Relaxed crystal structures

Li2CaSn (Fm-3m), relaxed in r2SCAN:
{"group": "Fm-3m", "cell": {"a": 6.919}, "sites": [["Ca", "4b", 0.5, 0.5, 0.5], ["Li", "8c", 0.25, 0.25, 0.25], ["Sn", "4a", 0, 0, 0]]}

LiCa2Ga (Fm-3m), relaxed in r2SCAN:
{"group": "Fm-3m", "cell": {"a": 7.476}, "sites": [["Ca", "8c", 0.25, 0.25, 0.25], ["Li", "4b", 0.5, 0.5, 0.5], ["Ga", "4a", 0, 0, 0]]}

Ca2MgCd (Fm-3m), relaxed in r2SCAN:
{"group": "Fm-3m", "cell": {"a": 7.769}, "sites": [["Ca", "8c", 0.25, 0.25, 0.25], ["Mg", "4b", 0.5, 0.5, 0.5], ["Cd", "4a", 0, 0, 0]]}

CaZn2 (P6/mmm), relaxed in r2SCAN:
{"group": "P6/mmm", "cell": {"a": 4.431, "c": 3.794}, "sites": [["Ca", "1a", 0, 0, 0], ["Zn", "2d", "1/3", "2/3", 0.5]]}

CaCuAl (P-6m2), relaxed in PBEsol:
{"group": "P-6m2", "cell": {"a": 4.348, "c": 3.767}, "sites": [["Ca", "1a", 0, 0, 0], ["Cu", "1d", "1/3", "2/3", 0.5], ["Al", "1f", "2/3", "1/3", 0.5]]}

CaCuAl (P-6m2), relaxed in r2SCAN:
{"group": "P-6m2", "cell": {"a": 4.353, "c": 3.896}, "sites": [["Ca", "1a", 0, 0, 0], ["Cu", "1d", "1/3", "2/3", 0.5], ["Al", "1f", "2/3", "1/3", 0.5]]}

Ca2MgCd (P4/mmm), relaxed in r2SCAN:
{"group": "P4/mmm", "cell": {"a": 3.877, "c": 7.843}, "sites": [["Ca", "2h", 0.5, 0.5, 0.2361], ["Cd", "1a", 0, 0, 0], ["Mg", "1b", 0, 0, 0.5]]}

LiCa2Al (P4/mmm), relaxed in PBEsol:
{"group": "P4/mmm", "cell": {"a": 3.716, "c": 7.92}, "sites": [["Ca", "2h", 0.5, 0.5, 0.2296], ["Al", "1a", 0, 0, 0], ["Li", "1b", 0, 0, 0.5]]}

Li2CaSi (Fm-3m), relaxed in PBEsol:
{"group": "Fm-3m", "cell": {"a": 6.5}, "sites": [["Ca", "4b", 0.5, 0.5, 0.5], ["Li", "8c", 0.25, 0.25, 0.25], ["Si", "4a", 0, 0, 0]]}

LiCaMgGa (F-43m), relaxed in PBEsol:
{"group": "F-43m", "cell": {"a": 6.87}, "sites": [["Ga", "4a", 0, 0, 0], ["Ca", "4b", 0.5, 0.5, 0.5], ["Mg", "4c", 0.25, 0.25, 0.25], ["Li", "4d", 0.75, 0.75, 0.75]]}

Ca2MgCd (P4/mmm), relaxed in r2SCAN:
{"group": "P4/mmm", "cell": {"a": 5.482, "c": 3.907}, "sites": [["Ca", "2e", 0, 0.5, 0.5], ["Cd", "1a", 0, 0, 0], ["Mg", "1c", 0.5, 0.5, 0]]}
